Relaxed point defects in PbZr2GeO8 (I-42m)

Each is one defect in a periodic cell, named by the atoms that it adds and removes. Nearby atoms may have rearranged, and its site needn't be the most stable one. Unless it was free, the lattice is the bulk crystal's, which may come from another functional.

One interstitial Pb atom (Ge5O40Pb6Zr10, charge +3, atomic moments summing to 0.9 μB), loosely relaxed in r2SCAN:
61
Lattice="-7.5771 -2.5257 5.3648 -7.5771 -2.5257 -5.3648 2.5257 -7.5771 5.3648" pbc="T T T"
O -8.745 -3.647 -3.742
Zr -7.567 -5.047 -2.766
Zr -5.008 -2.498 -2.653
O -6.136 -3.993 -1.82
O -9.11 -5.936 -1.733
O -11.254 -3.932 -1.604
O -6.616 -6.582 -1.075
O -8.67 -3.538 -1.011
O -3.512 -3.291 -0.892
Ge -7.561 -7.654 0.018
Pb -5.555 -5.062 0.021
Pb -10.052 -5.007 0.025
Pb -2.748 -5.048 -0.004
Ge -2.412 -2.193 0.123
O -3.513 -6.805 0.883
O -8.64 -6.538 0.948
O -1.42 -3.53 0.866
O -6.447 -8.671 0.967
O -13.761 -6.541 0.959
O -6.617 -3.511 1.074
O -3.658 -1.447 1.118
O -4.022 -9.162 1.743
O -9.005 -9.118 1.658
O -11.165 -6.073 1.684
O -1.054 -5.922 1.745
O -6.177 -6.136 1.82
O -3.915 -4.161 1.815
O -9.11 -4.056 1.792
Zr -10.057 -7.584 2.357
Zr -5.016 -7.615 2.63
Zr -7.576 -10.127 2.703
Zr -5.04 -2.584 2.664
Zr -7.645 -5.076 2.778
Zr -2.482 -5.06 3.006
O -6.538 -8.599 3.579
O -11.471 -8.492 3.561
O -1.506 -8.528 3.644
O -8.661 -6.681 3.64
O -6.509 -3.608 3.614
O -3.575 -6.608 3.658
O -11.21 -11.261 4.297
O -8.989 -3.856 4.326
O -3.988 -9.052 4.37
O -6.098 -6.096 4.369
O -1.091 -6.111 4.391
O -3.947 -3.979 4.41
O -9.007 -9.092 4.48
Ge -9.973 -10.428 5.247
Ge -5.08 -10.074 5.339
Pb -7.541 -2.515 5.333
Pb -7.299 -7.566 5.36
Pb -2.571 -7.645 5.371
Ge -5.051 -5.017 5.37
O -3.956 -6.106 6.311
O -8.971 -11.233 6.439
O -6.119 -9.048 6.375
O -3.525 -8.586 7.135
O -6.486 -6.544 7.11
Zr -7.582 -10.037 8.025
Zr -4.982 -7.549 8.092
O -6.068 -9.041 8.948

One interstitial Ge atom (Ge6O40Pb5Zr10, charge +4), loosely relaxed in r2SCAN:
61
Lattice="-7.5771 -2.5257 5.3648 -7.5771 -2.5257 -5.3648 2.5257 -7.5771 5.3648" pbc="T T T"
O -8.653 -3.548 -3.717
Zr -7.583 -4.958 -2.659
Zr -5.026 -2.532 -2.672
O -11.08 -4.068 -1.813
O -9.107 -6.019 -1.735
O -6.037 -4.027 -1.738
O -8.616 -3.547 -1.065
O -3.569 -3.6 -0.982
O -6.505 -6.511 -0.935
Pb -10.113 -5.016 -0.076
Ge -7.59 -7.575 0.016
Pb -5.037 -5.064 -0.048
Ge -2.5 -2.543 -0.003
O -3.633 -6.577 0.891
O -6.488 -3.599 0.901
O -3.654 -1.541 0.941
O -6.441 -8.587 0.964
O -8.618 -6.469 1.006
O -1.501 -3.652 0.997
O -13.82 -6.47 1.141
O -3.955 -9.165 1.594
O -8.998 -9.098 1.649
O -9.189 -4.024 1.631
O -11.232 -6.262 1.712
O -6 -6.007 2.034
O -4.111 -4.154 1.993
Zr -4.983 -7.826 2.555
Zr -7.833 -5.06 2.6
Zr -2.251 -5.045 2.598
Zr -5.076 -2.306 2.559
Zr -7.547 -10.091 2.674
Zr -10.045 -7.719 2.738
Ge -5.051 -5.076 3.342
O -3.651 -6.407 3.447
O -6.421 -3.717 3.457
O -11.624 -8.629 3.62
O -6.559 -8.539 3.588
O -1.54 -8.51 3.559
O -8.523 -6.622 3.641
O -11.132 -11.253 4.242
O -3.986 -8.994 4.244
O -9.042 -9.08 4.304
O -1.067 -6.052 4.296
O -9.013 -4.064 4.293
O -4.075 -4.069 4.587
O -5.894 -5.963 4.727
Ge -10.113 -10.151 5.276
Ge -5.01 -10.079 5.29
Pb -7.481 -7.56 5.341
Pb -2.5 -7.559 5.292
Pb -7.581 -2.577 5.294
Ge -4.896 -4.933 5.968
O -9.063 -11.239 6.276
O -6.08 -9.029 6.298
O -3.851 -6.235 6.509
O -3.606 -8.576 6.949
O -8.529 -8.654 6.966
O -6.577 -6.547 7.174
Zr -7.571 -10.096 7.983
Zr -5.061 -7.599 8.042
O -6.019 -9.19 8.94

One interstitial Ge atom (Ge6O40Pb5Zr10, charge +2), loosely relaxed in r2SCAN:
61
Lattice="-7.5771 -2.5257 5.3648 -7.5771 -2.5257 -5.3648 2.5257 -7.5771 5.3648" pbc="T T T"
O -8.69 -3.578 -3.705
Zr -7.588 -4.948 -2.654
Zr -5.027 -2.532 -2.666
O -11.112 -4.046 -1.806
O -6.05 -4.014 -1.73
O -8.613 -3.552 -1.07
O -6.511 -6.511 -0.951
O -3.564 -3.611 -0.986
Pb -10.132 -5.033 -0.072
Ge -7.581 -7.574 0.009
Pb -5.038 -5.064 -0.036
Ge -2.506 -2.553 -0.006
O -3.613 -6.577 0.9
O -6.496 -3.582 0.907
O -6.428 -8.567 0.963
O -8.592 -6.466 1.005
O -1.507 -3.657 0.998
O -3.652 -1.569 0.959
O -13.819 -6.456 1.156
O -3.914 -9.123 1.594
O -9.136 -3.984 1.617
O -8.953 -9.056 1.662
O -11.249 -6.276 1.735
O -4.099 -4.136 2.029
O -6.003 -6.01 2.055
Zr -4.984 -7.823 2.555
Zr -7.83 -5.062 2.595
Zr -2.254 -5.047 2.591
Zr -5.084 -2.308 2.556
Zr -7.555 -10.1 2.677
Zr -10.052 -7.721 2.739
Ge -5.045 -5.072 3.346
O -3.668 -6.391 3.437
O -6.405 -3.736 3.451
O -11.604 -8.65 3.64
O -6.541 -8.571 3.574
O -1.481 -8.571 3.553
O -8.555 -6.602 3.621
O -1.514 -3.511 3.613
O -11.118 -11.231 4.222
O -4.011 -9.021 4.214
O -9.045 -9.083 4.301
O -1.044 -6.026 4.264
O -9.028 -4.091 4.274
O -4.1 -4.104 4.616
O -5.9 -5.966 4.706
Ge -10.11 -10.15 5.281
Ge -5.02 -10.08 5.291
Pb -7.484 -7.56 5.319
Pb -2.502 -7.554 5.285
Pb -7.581 -2.581 5.282
Ge -4.944 -4.977 5.994
O -9.056 -11.217 6.285
O -6.086 -9.026 6.291
O -3.854 -6.229 6.539
O -8.547 -8.672 6.966
O -3.652 -8.611 6.962
O -6.511 -6.475 7.16
Zr -7.569 -10.104 7.979
Zr -5.065 -7.591 8.049
O -6.064 -9.145 8.929

One interstitial Ge atom (Ge6O40Pb5Zr10, charge +3, atomic moments summing to 0.9 μB), loosely relaxed in r2SCAN:
61
Lattice="-7.5771 -2.5257 5.3648 -7.5771 -2.5257 -5.3648 2.5257 -7.5771 5.3648" pbc="T T T"
O -8.668 -3.562 -3.711
Zr -7.584 -4.955 -2.655
Zr -5.029 -2.53 -2.67
O -11.095 -4.06 -1.807
O -6.044 -4.019 -1.733
O -8.617 -3.552 -1.066
O -3.565 -3.602 -0.985
O -6.51 -6.515 -0.943
Pb -10.12 -5.023 -0.071
Ge -7.588 -7.578 0.012
Pb -5.038 -5.066 -0.045
Ge -2.502 -2.545 -0.005
O -3.623 -6.579 0.896
O -6.491 -3.589 0.904
O -3.653 -1.553 0.95
O -6.435 -8.579 0.963
O -8.606 -6.469 1.005
O -1.505 -3.652 0.997
O -13.819 -6.464 1.148
O -3.933 -9.145 1.59
O -9.163 -4.003 1.621
O -8.978 -9.078 1.656
O -11.236 -6.265 1.722
O -6.002 -6.009 2.04
O -4.105 -4.145 2.005
Zr -4.982 -7.828 2.553
Zr -7.835 -5.058 2.596
Zr -2.249 -5.049 2.594
Zr -5.082 -2.304 2.556
Zr -7.552 -10.096 2.675
Zr -10.048 -7.72 2.74
Ge -5.048 -5.075 3.343
O -3.657 -6.403 3.44
O -6.414 -3.724 3.452
O -11.613 -8.64 3.63
O -6.552 -8.554 3.584
O -1.512 -8.54 3.556
O -8.537 -6.612 3.633
O -1.524 -3.502 3.624
O -11.126 -11.242 4.232
O -3.998 -9.006 4.231
O -9.041 -9.08 4.305
O -1.058 -6.043 4.282
O -9.019 -4.074 4.285
O -4.083 -4.086 4.606
O -5.899 -5.967 4.722
Ge -10.112 -10.15 5.277
Ge -5.015 -10.081 5.289
Pb -7.486 -7.56 5.335
Pb -2.5 -7.558 5.29
Pb -7.582 -2.574 5.289
Ge -4.919 -4.955 5.983
O -9.059 -11.228 6.279
O -6.083 -9.027 6.293
O -3.852 -6.232 6.525
O -8.536 -8.663 6.965
O -3.63 -8.591 6.951
O -6.549 -6.514 7.166
Zr -7.571 -10.1 7.981
Zr -5.063 -7.594 8.045
O -6.041 -9.168 8.933

O in place of one Zr atom (Ge5O41Pb5Zr9, charge -2), loosely relaxed in r2SCAN:
60
Lattice="-7.5771 -2.5257 5.3648 -7.5771 -2.5257 -5.3648 2.5257 -7.5771 5.3648" pbc="T T T"
O -8.55 -3.515 -3.509
Zr -7.585 -5.098 -2.662
Zr -5.141 -2.506 -2.721
O -6.024 -4.103 -1.79
O -11.043 -4.039 -1.803
O -3.539 -3.599 -1.007
O -6.542 -6.556 -0.912
O -8.488 -3.878 -0.889
Ge -7.668 -7.66 -0.047
Pb -10.083 -5.099 -0.006
Pb -5.031 -5.027 -0.022
Ge -7.62 -2.553 -0.044
Ge -2.512 -2.548 0.014
Pb -5.064 -10.035 0.097
O -3.339 -6.214 0.804
O -3.562 -1.427 0.931
O -6.749 -8.792 0.978
O -8.625 -6.544 0.98
O -6.556 -3.72 1.028
O -1.435 -3.611 0.977
O -13.706 -6.538 1.062
O -3.803 -9.028 1.474
O -11.143 -6.055 1.725
O -3.998 -3.924 1.723
O -9.184 -9.114 1.753
O -9.112 -4.148 1.847
O -5.781 -6.012 1.971
O -5.021 -7.027 2.593
Zr -2.539 -5.068 2.553
Zr -7.58 -9.996 2.696
Zr -10.118 -7.566 2.665
Zr -5.022 -2.495 2.707
Zr -7.535 -5.03 2.789
O -3.933 -6.45 3.389
O -11.691 -8.558 3.502
O -1.549 -8.534 3.53
O -8.542 -6.651 3.549
O -1.551 -3.598 3.565
O -6.61 -3.412 3.632
O -6.445 -8.965 4.024
O -11.155 -11.072 4.306
O -9.054 -9.041 4.293
O -1.319 -6.088 4.352
O -8.996 -4.028 4.407
O -4.062 -3.943 4.385
O -3.764 -9.272 4.466
O -6.411 -5.895 4.512
Pb -2.571 -7.661 5.343
Pb -7.515 -7.641 5.336
Ge -10.092 -10.1 5.364
Ge -5.108 -5.035 5.362
O -4.023 -6.181 6.211
O -8.858 -11.059 6.258
O -6.009 -9.174 6.527
O -8.498 -8.571 7.13
O -3.514 -8.603 7.117
O -6.556 -6.64 7.162
Zr -7.532 -10.154 8.019
Zr -5.053 -7.656 8.074
O -6.171 -9.055 9.105

O in place of one Zr atom (Ge5O41Pb5Zr9, charge -4), loosely relaxed in r2SCAN:
60
Lattice="-7.5771 -2.5257 5.3648 -7.5771 -2.5257 -5.3648 2.5257 -7.5771 5.3648" pbc="T T T"
Pb -7.54 -2.513 -5.321
O -8.542 -3.497 -3.506
Zr -7.596 -5.106 -2.673
Zr -5.177 -2.534 -2.674
O -11.018 -4.048 -1.857
O -6.049 -4.137 -1.762
O -6.581 -6.596 -1.062
O -8.511 -3.727 -0.891
O -3.604 -3.601 -0.93
Ge -7.596 -7.623 -0.02
Pb -10.07 -5.052 0.006
Ge -2.546 -2.512 0.012
Pb -5.031 -5.105 0.071
Ge -7.509 -2.582 0.061
O -6.753 -8.914 0.869
O -8.793 -6.648 0.904
O -3.324 -6.313 0.938
O -13.742 -6.577 1.046
O -1.461 -3.545 0.984
O -3.618 -1.43 0.952
O -6.423 -3.564 1.082
O -3.649 -8.996 1.352
O -6.203 -6.124 1.475
O -9.223 -9.104 1.721
O -0.911 -6.052 1.826
O -11.139 -5.969 1.837
O -9.001 -4.132 1.809
O -4.037 -4.034 1.874
Zr -7.671 -10.059 2.58
Zr -10.184 -7.558 2.679
Zr -2.525 -5.164 2.677
Zr -7.425 -5.141 2.685
Zr -5.058 -2.48 2.695
O -5.585 -7.965 3.049
O -1.575 -8.538 3.488
O -8.635 -6.582 3.515
O -1.595 -3.568 3.582
O -6.623 -3.461 3.585
O -6.508 -8.704 3.732
O -11.663 -8.58 3.651
O -3.671 -6.174 3.977
O -11.093 -11.11 4.249
O -9.044 -9.114 4.294
O -1.07 -6.167 4.317
O -3.78 -9.277 4.445
O -6.368 -5.87 4.444
O -9.102 -3.937 4.419
O -4.201 -3.666 4.534
Pb -2.622 -7.547 5.274
Ge -5.039 -5.06 5.302
Ge -10.106 -10.176 5.421
Pb -7.617 -7.588 5.356
O -8.721 -11 6.229
O -6.049 -9.111 6.387
O -4.089 -6.042 6.46
O -3.544 -8.538 7.066
O -6.59 -6.615 7.135
Zr -7.497 -10.167 8.039
Zr -5.059 -7.569 8.043
O -6.007 -9.107 8.973

O in place of one Zr atom (Ge5O41Pb5Zr9, charge -1, atomic moments summing to 0.9 μB), loosely relaxed in r2SCAN:
60
Lattice="-7.5771 -2.5257 5.3648 -7.5771 -2.5257 -5.3648 2.5257 -7.5771 5.3648" pbc="T T T"
O -8.554 -3.518 -3.523
Zr -7.566 -5.065 -2.672
Zr -5.135 -2.46 -2.74
O -6.016 -4.071 -1.804
O -11.048 -4.05 -1.771
O -3.526 -3.578 -1.024
O -6.527 -6.531 -0.894
O -8.517 -3.815 -0.908
Ge -7.666 -7.651 -0.053
Pb -4.996 -5 -0.081
Pb -10.084 -5.089 -0.002
Ge -7.58 -2.57 -0.02
Ge -2.493 -2.543 0.005
Pb -5.075 -10.017 0.095
O -3.368 -6.214 0.799
O -6.771 -8.808 0.963
O -13.692 -6.489 1.045
O -8.619 -6.537 0.987
O -6.558 -3.795 1.013
O -1.459 -3.625 0.994
O -3.547 -1.459 0.958
O -3.893 -8.999 1.541
O -11.144 -6.068 1.701
O -4.038 -3.968 1.717
O -9.175 -9.127 1.775
O -9.118 -4.143 1.848
O -5.794 -6.184 1.981
Zr -2.513 -5.022 2.542
Zr -7.551 -9.996 2.727
Zr -10.094 -7.554 2.667
O -5.056 -7.093 2.673
Zr -5.01 -2.506 2.725
Zr -7.55 -5.024 2.794
O -3.997 -6.561 3.304
O -11.678 -8.55 3.482
O -1.543 -8.509 3.544
O -8.548 -6.625 3.568
O -1.533 -3.573 3.558
O -6.609 -3.409 3.621
O -6.447 -8.871 3.984
O -11.171 -11.077 4.324
O -9.036 -9.042 4.312
O -1.345 -6.053 4.349
O -4.017 -4.021 4.35
O -8.985 -4.02 4.399
O -3.747 -9.269 4.487
O -6.393 -5.867 4.512
Ge -10.092 -10.086 5.349
Pb -7.51 -7.62 5.34
Pb -2.516 -7.682 5.388
Ge -5.1 -5.018 5.391
O -4.033 -6.222 6.182
O -8.926 -11.092 6.288
O -6.002 -9.18 6.516
O -8.509 -8.566 7.12
O -3.506 -8.633 7.126
O -6.555 -6.624 7.155
Zr -7.531 -10.139 8.011
Zr -5.036 -7.651 8.059
O -6.181 -9.034 9.099

O in place of one Zr atom (Ge5O41Pb5Zr9, charge -3, atomic moments summing to 0.9 μB), loosely relaxed in r2SCAN:
60
Lattice="-7.5771 -2.5257 5.3648 -7.5771 -2.5257 -5.3648 2.5257 -7.5771 5.3648" pbc="T T T"
O -8.539 -3.507 -3.534
Zr -7.584 -5.094 -2.67
Zr -5.177 -2.553 -2.678
O -11.041 -4.066 -1.851
O -6.061 -4.137 -1.726
O -6.552 -6.586 -1.017
O -8.586 -3.634 -0.941
O -3.627 -3.599 -0.922
Pb -5.013 -10.082 0.037
Ge -7.599 -7.63 -0.021
Pb -10.075 -5.055 0.007
Ge -2.543 -2.516 -0.008
Pb -5.033 -5.127 0.094
Ge -7.518 -2.586 0.052
O -6.734 -8.896 0.877
O -8.779 -6.648 0.92
O -3.328 -6.315 0.935
O -1.466 -3.549 0.98
O -3.6 -1.433 0.957
O -13.732 -6.589 1.062
O -6.441 -3.585 1.057
O -3.642 -9.017 1.331
O -6.183 -6.114 1.575
O -9.219 -9.129 1.735
O -11.124 -5.975 1.848
O -0.923 -6.032 1.811
O -8.995 -4.11 1.787
O -4.052 -4.045 1.873
Zr -7.661 -10.112 2.568
Zr -10.169 -7.564 2.68
Zr -2.544 -5.165 2.695
Zr -7.45 -5.126 2.707
Zr -5.066 -2.489 2.696
O -5.488 -8.004 3.068
O -1.579 -8.549 3.491
O -6.574 -8.542 3.585
O -8.641 -6.578 3.564
O -1.578 -3.565 3.59
O -6.611 -3.478 3.606
O -11.651 -8.569 3.669
O -3.659 -6.216 3.978
O -11.074 -11.082 4.224
O -8.979 -9.093 4.327
O -1.052 -6.171 4.312
O -3.837 -9.254 4.401
O -9.102 -3.936 4.399
O -6.382 -5.914 4.493
O -4.181 -3.709 4.535
Pb -2.612 -7.56 5.275
Ge -5.047 -5.075 5.33
Ge -10.096 -10.172 5.422
Pb -7.635 -7.563 5.383
O -8.717 -10.998 6.232
O -6.083 -9.062 6.302
O -4.086 -6.057 6.478
O -3.558 -8.572 7.034
O -6.609 -6.629 7.153
Zr -7.523 -10.16 8.028
Zr -5.035 -7.557 8.042
O -5.991 -9.12 8.935

O in place of one Zr atom (Ge5O41Pb5Zr9, charge +1, atomic moments summing to 0.8 μB), loosely relaxed in r2SCAN:
60
Lattice="-7.5771 -2.5257 5.3648 -7.5771 -2.5257 -5.3648 2.5257 -7.5771 5.3648" pbc="T T T"
O -8.513 -3.508 -3.578
Zr -7.593 -5.059 -2.655
Zr -4.984 -2.546 -2.571
O -6.023 -4.118 -1.76
O -11.127 -4.05 -1.728
O -6.576 -6.564 -0.992
O -8.635 -3.594 -0.976
O -3.609 -3.56 -1.007
Ge -7.667 -7.643 -0.054
Pb -10.121 -5.079 -0.006
Pb -5.026 -5.104 -0.015
Ge -7.541 -2.579 0.034
Ge -2.53 -2.533 -0.002
O -3.302 -6.224 0.829
O -6.769 -8.882 0.88
O -8.669 -6.552 0.966
O -13.621 -6.229 1.015
O -6.587 -3.747 1.026
O -1.5 -3.626 0.982
O -3.536 -1.465 1.028
O -6.14 -6.182 1.612
O -4.085 -4.043 1.737
O -9.162 -9.137 1.766
O -11.109 -6.07 1.754
O -9.122 -4.088 1.764
O -4.016 -8.629 2.022
Zr -2.508 -5.04 2.566
Zr -7.587 -10.102 2.654
Zr -10.09 -7.577 2.659
O -4.594 -7.6 2.687
Zr -7.554 -5.045 2.72
Zr -5.032 -2.558 2.706
O -3.718 -6.828 3.377
O -11.615 -8.595 3.566
O -1.468 -8.563 3.641
O -8.576 -6.621 3.581
O -1.566 -3.509 3.565
O -6.621 -3.436 3.595
O -6.404 -8.699 3.748
O -8.889 -9.106 4.328
O -1.331 -6.05 4.336
O -4 -4.055 4.338
O -6.323 -5.86 4.446
O -9.011 -4.044 4.372
O -11.267 -11.1 4.517
O -3.669 -9.325 4.563
Ge -10.038 -10.064 5.325
Pb 2.423 -7.559 5.34
Pb -7.523 -7.528 5.333
Pb -2.53 -7.656 5.425
Ge -5.12 -4.961 5.414
O -4.036 -6.145 6.243
O -6.053 -9.035 6.335
O -9.081 -11.17 6.378
O -8.478 -8.535 7.114
O -6.532 -6.482 7.077
O -3.536 -8.604 7.204
Zr -7.576 -10.13 8.003
Zr -5.086 -7.58 8.043
O -6.147 -9.066 8.969

O in place of one Pb atom (Ge5O41Pb4Zr10, charge -2), loosely relaxed in r2SCAN:
60
Lattice="-7.5771 -2.5257 5.3648 -7.5771 -2.5257 -5.3648 2.5257 -7.5771 5.3648" pbc="T T T"
O -8.515 -3.139 -3.525
Zr -5.112 -2.507 -2.771
Zr -7.46 -5.034 -2.748
O -11.094 -4.155 -1.736
O -6.084 -3.974 -1.707
O -6.519 -6.413 -0.968
O -8.64 -3.608 -1.042
O -3.567 -3.636 -0.939
Ge -7.551 -7.607 -0.146
Ge -2.497 -2.479 -0.079
Pb -10.036 -5.119 -0.013
Pb -5.034 -5.02 0.041
Ge -7.583 -2.572 -0.016
O -6.085 -10.004 0.59
O -8.607 -6.604 0.938
O -1.355 -3.421 0.948
O -3.536 -6.409 0.952
O -6.497 -3.611 0.976
O -3.478 -1.384 0.96
O -6.488 -8.602 1.053
O -13.636 -6.597 1.14
O -9.007 -4.042 1.633
O -3.848 -8.851 1.707
O -9.145 -9.124 1.81
O -6.052 -6.123 1.784
O -11.046 -6.018 1.791
O -0.998 -6.045 1.784
O -4.016 -4.004 1.793
Zr -10.144 -7.578 2.699
Zr -5.035 -7.621 2.727
Zr -7.595 -5.061 2.728
Zr -2.534 -5.068 2.693
Zr -7.76 -10.1 2.846
Zr -5.151 -2.575 2.767
O -1.461 -3.545 3.544
O -1.551 -8.589 3.591
O -11.685 -8.539 3.59
O -8.56 -6.671 3.603
O -3.543 -6.567 3.611
O -6.479 -3.703 3.613
O -6.595 -8.614 3.652
O -9.11 -4.103 4.12
O -11.127 -11.095 4.222
O -9.044 -9.134 4.438
O -4.038 -9.043 4.358
O -1.152 -6.133 4.408
O -3.947 -4.041 4.441
O -6.105 -6.183 4.457
Ge -10.191 -10.208 5.427
Pb -7.581 -7.612 5.406
Pb -2.543 -7.616 5.365
Ge -5.079 -5.058 5.413
O -8.978 -11.201 6.317
O -6.103 -9.097 6.368
O -3.952 -6.134 6.351
O -3.551 -8.666 7.051
O -6.552 -6.618 7.179
Zr -7.516 -10.173 8.066
Zr -5.007 -7.673 8.122
O -6.287 -8.908 9.01

O in place of one Pb atom (Ge5O41Pb4Zr10, charge -4), loosely relaxed in r2SCAN:
60
Lattice="-7.5771 -2.5257 5.3648 -7.5771 -2.5257 -5.3648 2.5257 -7.5771 5.3648" pbc="T T T"
O -8.616 -3.533 -3.428
Zr -5.131 -2.479 -2.722
Zr -7.431 -5.058 -2.642
O -11.06 -4.038 -1.806
O -6.012 -4.002 -1.655
O -8.557 -3.609 -1.047
O -6.514 -6.481 -0.906
O -3.474 -3.635 -0.902
Pb -10.062 -5.031 -0.063
Ge -7.569 -7.589 0.044
Pb -4.956 -4.991 0.05
Ge -2.388 -2.379 -0.025
Ge -7.598 -2.561 0.051
O -1.123 -1.036 0.492
O -3.511 -6.453 0.944
O -3.68 -1.486 0.915
O -8.669 -6.464 0.963
O -1.425 -3.602 0.953
O -6.4 -3.538 0.98
O -6.681 -8.527 1.236
O -13.607 -6.579 1.214
O -8.873 -3.856 1.457
O -9.218 -9.111 1.814
O -3.95 -8.942 1.755
O -0.986 -6.067 1.793
O -5.993 -6.013 1.774
O -11.039 -5.927 1.814
O -3.999 -4.032 1.848
Zr -7.643 -9.957 2.708
Zr -5.1 -7.629 2.659
Zr -10.147 -7.501 2.709
Zr -2.492 -5.078 2.699
Zr -7.581 -4.993 2.666
Zr -5.101 -2.512 2.721
O -8.446 -6.713 3.521
O -11.664 -8.538 3.598
O -1.599 -8.495 3.554
O -3.593 -6.544 3.587
O -6.501 -3.627 3.565
O -1.485 -3.525 3.561
O -6.509 -8.638 3.749
O -9.295 -4.301 3.777
O -11.103 -11.095 4.244
O -9 -9.057 4.407
O -4.01 -9.061 4.395
O -3.996 -3.934 4.446
O -6.133 -6.098 4.466
O -1.171 -6.035 4.466
Ge -10.121 -10.14 5.338
Pb -2.585 -7.574 5.349
Pb -7.57 -7.558 5.41
Ge -5.094 -4.987 5.42
O -8.991 -11.164 6.292
O -3.936 -6.037 6.324
O -6.084 -8.988 6.367
O -3.593 -8.601 7.088
O -6.537 -6.618 7.208
Zr -7.5 -10.181 8.017
Zr -5.048 -7.694 8.179
O -6.238 -9.033 9.001

O in place of one Pb atom (Ge5O41Pb4Zr10, charge -1, atomic moments summing to 0.9 μB), loosely relaxed in r2SCAN:
60
Lattice="-7.5771 -2.5257 5.3648 -7.5771 -2.5257 -5.3648 2.5257 -7.5771 5.3648" pbc="T T T"
O -8.51 -3.194 -3.582
Zr -5.095 -2.512 -2.789
Zr -7.419 -5.076 -2.726
O -11.088 -4.158 -1.718
O -6.082 -3.943 -1.695
O -6.499 -6.364 -0.985
O -8.648 -3.606 -1.025
O -3.56 -3.599 -0.953
Ge -7.513 -7.669 -0.293
Pb -10.001 -5.145 -0.01
Pb -5.021 -4.999 0.032
Ge -7.583 -2.572 0
Ge -2.514 -2.48 -0.036
O -5.89 -10.022 0.615
O -8.546 -6.681 0.88
O -6.604 -8.788 1.027
O -3.525 -6.393 0.951
O -6.541 -3.652 0.995
O -1.339 -3.398 0.953
O -3.459 -1.341 0.974
O -13.634 -6.614 1.149
O -3.864 -8.864 1.706
O -11.044 -6.035 1.749
O -9.192 -9.147 1.835
O -6.022 -6.147 1.757
O -1.01 -6.013 1.765
O -9.056 -4.106 1.763
O -4.024 -3.968 1.771
Zr -10.115 -7.557 2.69
Zr -5.02 -7.622 2.734
Zr -7.507 -5.085 2.706
Zr -2.563 -5.063 2.688
Zr -5.15 -2.565 2.798
Zr -7.778 -10.094 2.851
O -1.441 -3.568 3.54
O -6.601 -8.606 3.633
O -1.559 -8.598 3.575
O -11.667 -8.511 3.581
O -8.576 -6.597 3.612
O -3.568 -6.562 3.61
O -6.493 -3.684 3.64
O 1.201 -6.268 3.711
O -11.134 -11.07 4.234
O -9.129 -3.989 4.201
O -9.031 -9.114 4.429
O -4.054 -9.028 4.383
O -6.113 -6.17 4.436
O -1.211 -6.165 4.362
O -3.951 -4.047 4.429
Ge -10.174 -10.186 5.427
Pb -7.579 -7.596 5.393
Pb -2.559 -7.621 5.369
Ge -5.076 -5.062 5.41
O -8.964 -11.174 6.321
O -6.141 -9.149 6.397
O -3.974 -6.16 6.351
O -3.572 -8.694 7.057
O -6.535 -6.643 7.164
Zr -7.573 -10.124 8.052
Zr -4.974 -7.643 8.133

O in place of one Pb atom (Ge5O41Pb4Zr10, charge -3, atomic moments summing to 0.9 μB), loosely relaxed in r2SCAN:
60
Lattice="-7.5771 -2.5257 5.3648 -7.5771 -2.5257 -5.3648 2.5257 -7.5771 5.3648" pbc="T T T"
O -8.459 -3.391 -3.441
Zr -5.17 -2.497 -2.774
Zr -7.426 -5.116 -2.647
O -11.054 -4.068 -1.812
O -6.043 -4 -1.649
O -8.592 -3.635 -0.997
O -6.553 -6.469 -0.923
O -3.517 -3.691 -0.93
Ge -2.499 -2.498 -0.07
Ge -7.589 -7.589 0.032
Pb -10.083 -5.044 -0.043
Pb -5.028 -5.035 0.044
Ge -7.578 -2.546 0.004
O -0.823 -0.534 0.604
O -8.701 -6.497 0.948
O -3.53 -6.439 0.923
O -1.332 -3.435 0.932
O -3.496 -1.385 0.916
O -6.473 -3.565 0.992
O -13.606 -6.628 1.206
O -6.683 -8.467 1.252
O -9.007 -3.966 1.61
O -3.966 -8.917 1.726
O -9.215 -9.118 1.794
O -11.07 -5.958 1.809
O -6.01 -5.988 1.795
O -1.005 -6.042 1.774
O -3.977 -3.982 1.775
Zr -7.681 -9.985 2.71
Zr -5.126 -7.623 2.659
Zr -10.173 -7.536 2.683
Zr -2.538 -5.075 2.696
Zr -7.604 -5.002 2.713
Zr -5.111 -2.544 2.744
O -8.512 -6.688 3.544
O -1.498 -3.537 3.543
O -11.694 -8.559 3.578
O -1.579 -8.568 3.566
O -3.585 -6.554 3.574
O -6.484 -3.647 3.6
O -6.532 -8.655 3.748
O -9.173 -4.174 4.046
O -11.1 -11.109 4.213
O -9.017 -9.082 4.392
O -4.009 -9.054 4.36
O -1.134 -6.082 4.428
O -3.99 -3.975 4.426
O -6.131 -6.139 4.452
Ge -10.149 -10.151 5.334
Pb -2.558 -7.579 5.324
Pb -7.576 -7.575 5.405
Ge -5.093 -5.021 5.403
O -9.027 -11.174 6.291
O -3.94 -6.078 6.306
O -6.088 -9.051 6.373
O -3.538 -8.641 7.038
O -6.53 -6.66 7.194
Zr -7.526 -10.151 8.063
Zr -5.009 -7.725 8.137
O -6.204 -9.032 8.998
